Relaxed structures from a DFT study of the aqueous cleavage of the Si-O bond of SiF-O at a corner of the cage Si4O6, whose other corners bear H (a cluster model of SiO2) by OH⁻; 3 further explicit waters

They can include metastable forms and fragments. Learned potentials proposed many of the starting structures.

The reactants' complex (1 F, 10 H, 10 O and 4 Si atoms, charge -1, singlet), relaxed in B3LYP-D4 in a continuum of water:
25
pbc="F F F"
F -0.623 0.244 -3.32
Si 0.086 -0.503 -2.132
O 0.573 -2.006 -2.577
Si 1.339 -2.929 -1.42
O 0.281 -2.949 -0.143
Si -0.254 -1.508 0.478
O 1.136 -0.668 0.836
Si 2.274 -0.453 -0.354
O 2.599 -1.98 -0.908
O 1.43 0.27 -1.597
O -0.891 -0.704 -0.834
O -0.43 2.738 -1.143
O -1.427 2.285 1.225
O -3.369 0.553 1.269
O 0.476 1.451 2.827
H 1.736 -4.246 -1.89
H -1.168 -1.642 1.598
H 3.444 0.297 0.071
H 0.47 2.384 -1.124
H -0.804 2.561 -0.212
H -1.757 3.125 1.574
H -2.606 1.23 1.268
H -3.145 -0.071 1.974
H -0.261 1.786 2.214
H 0.891 0.735 2.321

The products' complex (1 F, 10 H, 10 O and 4 Si atoms, charge -1, singlet), relaxed in B3LYP-D4 in a continuum of water:
25
pbc="F F F"
F 2.339 1.142 -1.042
Si 0.66 0.938 -1.416
O 0.805 -0.674 -0.947
Si -0.127 -1.971 -0.664
O -1.505 -1.767 -1.56
Si -2.195 -0.262 -1.358
O -2.491 -0.185 0.273
Si -1.845 -1.017 1.547
O -0.63 -1.943 0.907
O -1.276 -0.038 2.705
O -1.088 0.823 -1.786
O 0.342 2.095 -0.228
O 0.976 1.274 2.314
O 1.013 1.345 -2.997
O 3.15 -0.14 1.252
H 0.555 -3.227 -0.965
H -3.446 -0.141 -2.106
H -2.876 -1.868 2.147
H -0.601 2.31 -0.176
H -0.403 0.447 2.574
H 0.776 1.674 1.433
H 2.912 0.24 0.378
H 0.225 1.344 -3.558
H 1.743 0.691 2.116
H 2.988 -1.091 1.156
